Relaxed structures from a DFT study of S on As's site at the perfect screw dislocation in GaAs (F-43m)

They can include metastable forms and reference structures, such as a clean host or a free molecule. Learned potentials proposed many of the starting structures, and made any amorphous part.

The defect in the dipole's cell (As287Ga288S, charge +1), relaxed in r2SCAN:
576
Lattice="21.2493 -19.6576 2.0034 20.655 19.6576 -2.0062 0 0 16.0337" pbc="T T T"
Ga 30.108 10.234 -0.973
As 27.776 9.467 -0.756
Ga 13.838 6.889 -0.676
As 13.843 9.343 -0.746
As 25.466 6.185 -0.563
Ga 16.156 10.178 -0.597
Ga 23.124 10.261 -0.567
As 16.154 12.634 -0.56
Ga 25.431 13.558 -0.592
As 18.509 6.126 -0.505
Ga 20.817 6.968 -0.488
As 20.81 9.422 -0.529
As 23.115 12.717 -0.506
Ga 18.464 13.476 -0.472
Ga 18.536 3.675 -0.361
As 18.44 15.929 -0.324
Ga 20.741 16.783 -0.294
Ga 40.731 0.401 0.026
As 20.662 19.232 -0.029
Ga 5.79 0.481 0.113
Ga 29.966 0.538 0.327
As 25.693 -3.64 0.396
Ga 14.123 -2.954 0.383
As 5.688 2.921 0.386
Ga 35.983 3.609 0.429
Ga 28.019 -2.87 0.51
As 33.668 2.736 0.602
Ga 8.004 3.693 0.622
As 11.855 -3.882 0.693
As 8.009 6.16 0.735
As 30.404 -6.945 0.839
Ga 11.812 -6.298 0.773
Ga 31.289 6.955 0.902
As 10.334 9.401 0.985
As 31.292 9.411 0.98
As 9.461 -6.969 1.119
Ga 10.328 6.938 1.064
Ga 32.714 -6.15 1.2
As 28.942 6.253 1.213
Ga 12.666 10.172 1.21
As 32.702 -3.662 1.293
As 12.727 2.785 1.331
Ga 28.962 3.835 1.285
Ga 26.616 10.28 1.292
As 15.016 6.093 1.375
Ga 24.3 6.999 1.449
As 17.323 9.38 1.426
As 24.297 9.453 1.421
As 26.617 12.74 1.364
Ga 14.983 13.449 1.43
Ga 7.041 -2.768 1.529
Ga 15.029 3.635 1.521
As 21.989 6.159 1.524
Ga 17.33 6.924 1.476
Ga 19.636 10.219 1.476
As 19.625 12.673 1.527
Ga 21.935 13.514 1.523
As 4.74 -3.64 1.586
Ga 35.038 -2.924 1.585
As 26.68 2.884 1.553
As 10.713 -0.568 1.66
As 19.708 2.853 1.68
Ga 22.006 3.706 1.666
As 21.9 15.966 1.682
As 34.884 -0.48 1.903
Ga 12.947 0.37 1.919
Ga 26.609 0.431 1.901
As 17.504 -0.452 2.024
As 24.348 -0.41 1.96
Ga 2.285 0.437 2.005
Ga 19.794 0.407 1.971
Ga 37.217 0.376 2.006
As 6.958 -0.333 2.097
As 20.007 -16.807 2.293
Ga 22.311 -15.954 2.308
As 22.189 -3.695 2.291
Ga 17.569 -2.903 2.276
Ga 24.485 -2.848 2.343
As 22.284 -13.5 2.446
As 19.921 -6.99 2.444
As 15.27 -3.752 2.404
As 37.168 2.815 2.386
Ga 4.535 3.728 2.408
Ga 17.626 -12.744 2.491
Ga 24.596 -12.665 2.519
As 17.619 -10.286 2.543
Ga 19.933 -9.446 2.493
Ga 15.28 -6.205 2.54
Ga 22.23 -6.15 2.45
As 15.308 -13.585 2.59
As 24.593 -10.205 2.55
As 26.91 -6.908 2.613
As 29.276 -3.629 2.633
Ga 10.613 -2.914 2.613
Ga 26.906 -9.368 2.683
As 9.176 3.012 2.724
Ga 32.484 3.641 2.741
Ga 12.967 -9.477 2.758
As 12.97 -7.028 2.773
Ga 29.241 -6.114 2.788
As 32.477 6.104 2.833
Ga 29.995 0.612 2.937
Ga 30.113 10.248 3.037
Ga 9.076 0.607 3.069
As 11.522 6.109 3.137
As 33.92 -7.032 3.199
Ga 8.29 -6.1 3.188
As 30.132 3.013 3.247
Ga 11.524 3.641 3.231
Ga 13.84 6.918 3.336
Ga 27.782 7.008 3.273
As 13.83 9.38 3.268
As 27.784 9.462 3.268
As 8.316 -3.63 3.362
Ga 31.585 -2.912 3.362
As 25.474 6.169 3.437
Ga 16.151 10.191 3.412
Ga 23.121 10.252 3.441
As 16.143 12.647 3.449
Ga 25.427 13.548 3.408
As 18.502 6.115 3.503
Ga 20.812 6.96 3.519
As 20.807 9.414 3.478
As 23.114 12.707 3.5
Ga 18.455 13.485 3.538
As 36.222 -3.753 3.57
Ga 3.545 -2.834 3.65
As 16.217 2.812 3.585
Ga 18.526 3.66 3.649
Ga 25.492 3.712 3.556
Ga 38.524 -2.904 3.697
As 23.186 2.886 3.682
As 18.425 15.94 3.689
Ga 20.728 16.791 3.72
As 38.453 -0.453 3.948
As 27.899 -0.354 3.873
As 3.386 -0.395 3.993
As 20.971 -0.424 3.991
Ga 16.265 0.374 3.968
Ga 23.249 0.442 3.961
Ga 40.749 0.402 4.002
As 20.635 19.239 3.996
As 13.939 -0.481 4.07
Ga 5.654 0.438 4.077
Ga 33.907 0.379 4.055
As 23.481 -16.772 4.288
Ga 18.827 -15.999 4.328
As 18.737 -3.726 4.295
Ga 21.033 -2.872 4.267
As 31.672 -0.567 4.303
Ga 18.761 -6.181 4.442
As 25.685 -3.648 4.4
Ga 14.078 -2.926 4.39
As 5.709 2.906 4.397
As 18.8 -13.543 4.474
As 25.761 -13.475 4.53
Ga 21.114 -12.7 4.459
As 21.104 -10.243 4.5
Ga 23.418 -9.405 4.538
As 16.453 -7.021 4.529
As 23.407 -6.946 4.479
Ga 27.986 -2.793 4.468
Ga 35.989 3.637 4.455
Ga 14.148 -12.761 4.641
Ga 16.458 -9.476 4.564
Ga 25.721 -6.11 4.572
As 33.683 2.79 4.643
Ga 28.075 -12.658 4.701
As 14.146 -10.31 4.711
As 28.075 -10.204 4.709
As 11.745 -3.663 4.679
Ga 7.997 3.832 4.682
Ga 11.76 -6.147 4.773
As 7.987 6.254 4.76
Ga 30.401 -9.427 4.938
As 30.411 -6.969 4.857
Ga 31.286 6.943 4.904
As 10.337 9.414 4.996
As 31.29 9.402 4.983
As 9.452 -6.947 5.135
Ga 10.332 6.954 5.072
Ga 32.765 -6.301 5.199
As 28.965 6.162 5.235
As 32.809 -3.885 5.281
Ga 12.664 10.183 5.254
Ga 26.605 10.288 5.296
As 12.72 2.736 5.37
Ga 28.958 3.7 5.352
As 15.011 6.075 5.379
As 17.322 9.377 5.429
As 24.295 9.441 5.425
As 26.601 12.739 5.374
Ga 7.062 -2.811 5.502
Ga 15.027 3.61 5.537
As 21.987 6.155 5.529
Ga 17.325 6.918 5.483
Ga 24.299 6.983 5.451
Ga 19.636 10.217 5.481
As 19.629 12.674 5.53
Ga 14.981 13.447 5.453
Ga 21.942 13.518 5.528
As 4.747 -3.656 5.586
Ga 35.079 -2.954 5.592
As 26.644 2.921 5.585
Ga 9.041 0.555 5.675
As 19.711 2.851 5.683
Ga 22.012 3.704 5.666
As 21.912 15.974 5.683
As 35.14 -0.504 5.932
Ga 19.786 0.403 5.943
Ga 26.724 0.487 5.864
As 17.505 -0.459 5.97
As 6.833 -0.39 6.028
As 24.432 -0.385 5.986
Ga 37.383 0.379 6.019
Ga 12.853 0.33 6.134
Ga 2.276 0.437 6.051
As 20.007 -16.809 6.296
Ga 22.31 -15.961 6.311
As 22.206 -3.685 6.306
Ga 17.56 -2.907 6.27
Ga 24.505 -2.828 6.349
As 15.263 -3.76 6.385
As 37.198 2.813 6.388
Ga 4.531 3.727 6.391
As 22.286 -13.506 6.452
Ga 17.633 -12.733 6.503
Ga 24.597 -12.667 6.529
Ga 19.937 -9.439 6.505
As 19.926 -6.982 6.457
Ga 15.278 -6.213 6.534
Ga 22.236 -6.141 6.461
As 15.318 -13.565 6.611
As 17.624 -10.276 6.557
As 24.587 -10.212 6.557
As 26.897 -6.933 6.612
As 29.221 -3.657 6.596
Ga 12.963 -9.481 6.732
Ga 26.905 -9.392 6.685
As 12.961 -7.027 6.72
As 9.17 2.869 6.656
Ga 29.216 -6.117 6.786
Ga 10.612 -3.015 6.826
Ga 32.44 3.651 6.782
As 32.463 6.112 6.849
As 31.643 -0.587 6.893
Ga 30.108 10.236 7.043
As 10.699 -0.59 7.084
As 11.506 6.105 7.141
Ga 8.269 -6.108 7.209
Ga 31.562 -3.014 7.159
Ga 11.479 3.641 7.206
Ga 27.774 7.022 7.247
As 33.912 -7.021 7.27
As 30.128 2.88 7.335
Ga 13.838 6.89 7.341
As 13.841 9.344 7.272
As 27.778 9.467 7.259
As 8.273 -3.651 7.403
Ga 16.155 10.179 7.421
Ga 23.126 10.257 7.445
Ga 25.431 13.557 7.423
As 18.511 6.125 7.511
As 25.468 6.182 7.45
Ga 20.821 6.966 7.526
As 20.811 9.42 7.486
As 16.152 12.635 7.458
As 23.116 12.714 7.509
Ga 18.462 13.476 7.545
As 36.215 -3.758 7.607
As 16.243 2.818 7.6
Ga 25.478 3.73 7.597
Ga 38.515 -2.907 7.722
Ga 3.561 -2.826 7.651
As 23.176 2.89 7.692
Ga 18.54 3.673 7.654
As 18.438 15.93 7.694
Ga 20.739 16.784 7.723
Ga 33.804 0.334 7.851
Ga 23.225 0.442 7.941
As 38.449 -0.46 8.021
As 3.484 -0.383 8.006
As 20.935 -0.419 7.991
As 27.785 -0.387 7.965
Ga 16.434 0.382 7.971
Ga 40.732 0.402 8.044
As 20.659 19.232 7.99
As 14.192 -0.503 8.058
Ga 5.789 0.482 8.131
As 23.473 -16.769 8.301
Ga 18.841 -15.988 8.337
As 18.722 -3.72 8.3
Ga 21.02 -2.868 8.269
Ga 29.991 0.566 8.301
Ga 18.751 -6.176 8.45
As 25.697 -3.659 8.407
Ga 14.125 -2.953 8.4
As 5.688 2.922 8.404
Ga 35.985 3.611 8.446
As 18.81 -13.537 8.481
As 25.763 -13.474 8.542
Ga 21.12 -12.698 8.465
As 21.108 -10.243 8.507
Ga 23.42 -9.406 8.547
As 16.441 -7.013 8.539
As 23.409 -6.95 8.488
Ga 28.007 -2.81 8.492
Ga 16.449 -9.47 8.574
Ga 25.721 -6.115 8.576
As 33.675 2.737 8.616
Ga 8.004 3.695 8.639
Ga 14.136 -12.743 8.653
Ga 28.07 -12.635 8.746
As 14.127 -10.281 8.72
As 28.075 -10.184 8.735
As 11.856 -3.881 8.71
Ga 11.814 -6.296 8.789
As 8.008 6.162 8.753
As 30.401 -6.946 8.859
Ga 31.29 6.962 8.919
Ga 30.407 -9.412 8.951
As 10.331 9.408 9.006
As 31.294 9.417 8.998
As 9.462 -6.968 9.136
Ga 10.327 6.943 9.083
Ga 32.709 -6.146 9.216
As 28.943 6.262 9.231
Ga 12.664 10.175 9.227
As 32.695 -3.657 9.307
As 12.727 2.786 9.347
Ga 28.952 3.844 9.305
Ga 26.617 10.281 9.307
As 15.017 6.093 9.391
As 17.324 9.38 9.442
As 24.298 9.456 9.435
As 26.618 12.742 9.38
Ga 14.979 13.451 9.447
Ga 7.042 -2.768 9.545
Ga 15.03 3.635 9.536
As 21.991 6.158 9.54
Ga 17.331 6.924 9.491
Ga 24.301 7.002 9.46
Ga 19.637 10.218 9.491
As 19.626 12.672 9.543
Ga 21.936 13.512 9.538
As 4.741 -3.641 9.602
Ga 35.031 -2.924 9.601
As 26.665 2.914 9.592
As 10.714 -0.567 9.677
As 19.711 2.853 9.697
Ga 22.009 3.705 9.677
As 21.9 15.965 9.698
As 34.883 -0.48 9.919
Ga 12.948 0.371 9.935
Ga 26.603 0.452 9.914
As 17.51 -0.451 10.043
As 24.344 -0.396 9.999
Ga 2.282 0.437 10.024
Ga 19.801 0.408 9.988
Ga 37.214 0.376 10.023
As 6.958 -0.333 10.114
As 20.008 -16.806 10.31
Ga 22.311 -15.954 10.326
As 22.194 -3.692 10.306
Ga 17.572 -2.902 10.294
Ga 24.491 -2.838 10.34
As 15.272 -3.75 10.422
As 37.168 2.816 10.403
Ga 4.535 3.729 10.426
As 22.284 -13.5 10.463
Ga 17.628 -12.743 10.508
Ga 24.595 -12.664 10.537
Ga 19.934 -9.445 10.51
As 19.921 -6.988 10.46
Ga 22.23 -6.147 10.464
As 15.311 -13.582 10.606
As 17.62 -10.285 10.56
As 24.592 -10.205 10.566
As 26.908 -6.907 10.625
Ga 15.282 -6.203 10.557
As 29.264 -3.626 10.63
Ga 10.614 -2.913 10.63
Ga 26.904 -9.364 10.699
As 9.176 3.013 10.74
Ga 12.969 -9.473 10.776
As 12.972 -7.025 10.79
Ga 29.236 -6.098 10.804
Ga 32.483 3.644 10.753
As 32.479 6.107 10.849
Ga 30.042 0.618 10.909
Ga 9.077 0.607 11.085
Ga 30.114 10.252 11.055
As 33.916 -7.029 11.215
Ga 8.291 -6.099 11.204
Ga 11.524 3.642 11.247
As 11.522 6.11 11.153
As 30.131 3.018 11.26
Ga 27.781 7.017 11.289
As 13.831 9.381 11.283
As 27.785 9.47 11.286
As 8.317 -3.629 11.379
Ga 31.562 -2.914 11.372
Ga 13.84 6.919 11.352
Ga 16.152 10.191 11.428
Ga 25.428 13.549 11.425
As 18.503 6.115 11.519
As 25.467 6.197 11.462
Ga 20.813 6.961 11.533
As 20.808 9.415 11.494
Ga 23.121 10.253 11.457
As 16.144 12.647 11.464
As 23.114 12.708 11.516
As 36.217 -3.752 11.587
As 16.217 2.812 11.601
Ga 25.477 3.747 11.565
Ga 18.456 13.484 11.554
Ga 38.52 -2.904 11.715
Ga 3.545 -2.835 11.666
As 23.183 2.895 11.704
Ga 18.526 3.661 11.664
As 18.425 15.939 11.704
Ga 20.728 16.79 11.736
As 27.928 -0.34 11.905
As 38.445 -0.453 11.969
As 3.386 -0.396 12.009
As 20.971 -0.42 12.021
Ga 16.265 0.374 11.984
Ga 40.743 0.402 12.022
Ga 23.245 0.451 11.98
As 20.634 19.238 12.012
As 13.939 -0.481 12.086
Ga 5.654 0.438 12.094
Ga 33.897 0.371 12.072
As 23.481 -16.771 12.306
Ga 18.827 -15.998 12.346
As 18.74 -3.725 12.313
Ga 21.038 -2.87 12.281
As 31.66 -0.567 12.321
As 25.687 -3.644 12.406
Ga 14.079 -2.925 12.407
As 5.71 2.906 12.413
As 18.801 -13.542 12.491
As 25.762 -13.474 12.547
Ga 21.114 -12.699 12.476
As 21.105 -10.241 12.517
As 16.455 -7.02 12.547
As 23.408 -6.943 12.494
Ga 18.763 -6.179 12.459
Ga 27.982 -2.775 12.462
Ga 35.986 3.635 12.472
Ga 16.46 -9.474 12.581
Ga 23.419 -9.403 12.554
Ga 25.721 -6.105 12.582
Ga 14.15 -12.759 12.656
Ga 28.075 -12.655 12.719
As 14.148 -10.308 12.728
As 28.075 -10.2 12.726
As 11.746 -3.661 12.696
As 33.678 2.784 12.655
Ga 7.998 3.832 12.699
Ga 11.761 -6.145 12.79
As 7.988 6.255 12.776
As 30.404 -6.952 12.878
Ga 31.287 6.943 12.919
Ga 30.397 -9.415 12.959
As 10.338 9.415 13.011
As 31.29 9.402 13
Ga 10.333 6.955 13.087
As 9.453 -6.944 13.153
Ga 32.762 -6.299 13.217
As 32.803 -3.882 13.291
As 28.964 6.171 13.252
Ga 12.665 10.183 13.27
Ga 26.604 10.292 13.315
As 12.72 2.736 13.386
Ga 28.964 3.712 13.354
As 15.011 6.075 13.395
As 17.323 9.377 13.445
As 24.292 9.45 13.447
As 26.601 12.742 13.392
Ga 7.062 -2.811 13.519
As 21.983 6.162 13.548
Ga 17.326 6.918 13.499
Ga 24.293 6.996 13.475
Ga 19.637 10.218 13.498
As 19.63 12.674 13.546
Ga 14.983 13.446 13.469
Ga 21.943 13.518 13.544
As 4.748 -3.656 13.602
Ga 35.073 -2.955 13.61
As 26.642 2.958 13.602
Ga 15.027 3.61 13.552
Ga 9.041 0.554 13.691
As 19.707 2.854 13.701
Ga 22.004 3.711 13.681
As 21.912 15.974 13.699
Ga 26.701 0.531 13.809
As 17.499 -0.46 13.988
As 35.12 -0.505 13.959
As 6.833 -0.39 14.044
As 24.443 -0.383 14.022
Ga 19.777 0.406 13.962
Ga 37.37 0.377 14.042
Ga 12.852 0.33 14.15
Ga 2.276 0.437 14.068
As 20.006 -16.809 14.313
Ga 22.31 -15.961 14.329
As 22.211 -3.68 14.324
Ga 17.56 -2.907 14.287
As 15.263 -3.76 14.402
Ga 24.513 -2.829 14.354
As 37.194 2.812 14.405
Ga 4.531 3.727 14.407
As 22.287 -13.505 14.469
Ga 17.632 -12.733 14.521
Ga 24.598 -12.665 14.546
Ga 19.939 -9.437 14.522
As 19.93 -6.98 14.475
Ga 22.241 -6.139 14.477
As 15.316 -13.567 14.627
As 17.625 -10.276 14.574
As 24.589 -10.208 14.574
As 26.899 -6.926 14.626
Ga 15.278 -6.214 14.551
As 29.224 -3.618 14.611
Ga 12.964 -9.481 14.749
Ga 26.907 -9.389 14.703
As 12.961 -7.027 14.737
As 9.171 2.868 14.672
Ga 29.211 -6.099 14.811
Ga 10.611 -3.015 14.843
Ga 32.428 3.627 14.794
As 31.61 -0.593 14.912
As 32.452 6.094 14.864
As 10.698 -0.59 15.101
Ga 8.269 -6.106 15.226
Ga 31.576 -3.016 15.181
Ga 11.479 3.64 15.222
As 11.507 6.103 15.156
As 33.913 -7.021 15.285
As 30.098 2.849 15.343
Ga 27.773 7.023 15.266
As 8.273 -3.65 15.42
As 36.215 -3.758 15.622
As 16.24 2.818 15.617
Ga 25.468 3.734 15.617
Ga 38.516 -2.908 15.738
Ga 3.562 -2.827 15.667
As 23.168 2.895 15.709
Ga 33.782 0.333 15.881
As 38.448 -0.461 16.037
As 3.486 -0.383 16.022
As 20.929 -0.419 16.007
S 27.765 -0.406 15.995
Ga 16.428 0.383 15.988
Ga 23.213 0.45 15.959
As 14.188 -0.504 16.074
As 23.474 -16.769 16.318
As 18.721 -3.721 16.317
Ga 21.02 -2.868 16.285
Ga 18.84 -15.989 16.355
As 18.81 -13.536 16.498
Ga 21.121 -12.695 16.481
As 21.111 -10.239 16.525
As 23.417 -6.94 16.506
Ga 18.751 -6.177 16.467
As 25.764 -13.474 16.558
Ga 16.446 -9.474 16.591
Ga 23.425 -9.4 16.564
As 16.44 -7.016 16.556
Ga 25.736 -6.113 16.596
Ga 14.128 -12.753 16.669
As 14.123 -10.289 16.737
Ga 28.071 -12.636 16.762
As 28.076 -10.184 16.751
Ga 30.408 -9.415 16.966
